Relaxed crystal structures

Ag8Sn3 (C2/m), relaxed in r2SCAN:
{"group": "C2/m", "cell": {"a": 9.368, "b": 4.238, "c": 10.916, "beta": 103.84}, "sites": [["Ag", "4i", 0.1775, 0, 0.2707], ["Ag", "4i", 0.2755, 0, 0.9112], ["Ag", "4i", 0.3637, 0, 0.5475], ["Ag", "4i", 0.4531, 0, 0.1809], ["Sn", "2a", 0, 0, 0], ["Sn", "4i", 0.0988, 0, 0.6433]]}

Sr3Ag4Sn4 (Immm), relaxed in r2SCAN:
{"group": "Immm", "cell": {"a": 4.815, "b": 7.584, "c": 15.869}, "sites": [["Sr", "2a", 0, 0, 0], ["Sr", "4j", 0.5, 0, 0.3694], ["Ag", "8l", 0, 0.3108, 0.3308], ["Sn", "4h", 0, 0.1868, 0.5], ["Sn", "4i", 0, 0, 0.2187]]}

Ag6ZnSn (Amm2), relaxed in r2SCAN:
{"group": "Amm2", "cell": {"a": 4.216, "b": 8.153, "c": 8.229}, "sites": [["Ag", "2a", 0, 0, 0], ["Ag", "2b", 0.5, 0, 0.2457], ["Ag", "4d", 0, 0.245, 0.2475], ["Ag", "4e", 0.5, 0.2427, 0.4979], ["Zn", "2a", 0, 0, 0.48], ["Sn", "2b", 0.5, 0, 0.7489]]}

Ag6ZnSn (Pmm2), relaxed in r2SCAN:
{"group": "Pmm2", "cell": {"a": 5.926, "b": 4.724, "c": 5.044}, "sites": [["Sn", "1a", 0, 0, 0.3333], ["Ag", "1c", 0.5, 0, 0.3481], ["Ag", "2e", 0.2596, 0, 0.8369], ["Zn", "1d", 0.5, 0.5, 0.682], ["Ag", "1b", 0, 0.5, 0.6794], ["Ag", "2f", 0.2589, 0.5, 0.1722]]}

Y3Ag4Sn4 (Immm), relaxed in r2SCAN:
{"group": "Immm", "cell": {"a": 4.563, "b": 7.347, "c": 15.232}, "sites": [["Y", "2a", 0, 0, 0], ["Y", "4j", 0.5, 0, 0.3713], ["Ag", "8l", 0, 0.3028, 0.3285], ["Sn", "4h", 0, 0.1951, 0.5], ["Sn", "4i", 0, 0, 0.2149]]}

Y3Ag4Sn4 (C2/m), relaxed in r2SCAN:
{"group": "I2/m", "cell": {"a": 7.35, "b": 4.547, "c": 15.274, "beta": 91.14}, "sites": [["Y", "2a", 0, 0, 0], ["Y", "4i", 0.514, 0, 0.8722], ["Ag", "4i", 0.3131, 0, 0.3445], ["Ag", "4i", 0.7007, 0, 0.3147], ["Sn", "4i", 0.1952, 0, 0.5115], ["Sn", "4i", 0.0223, 0, 0.2177]]}
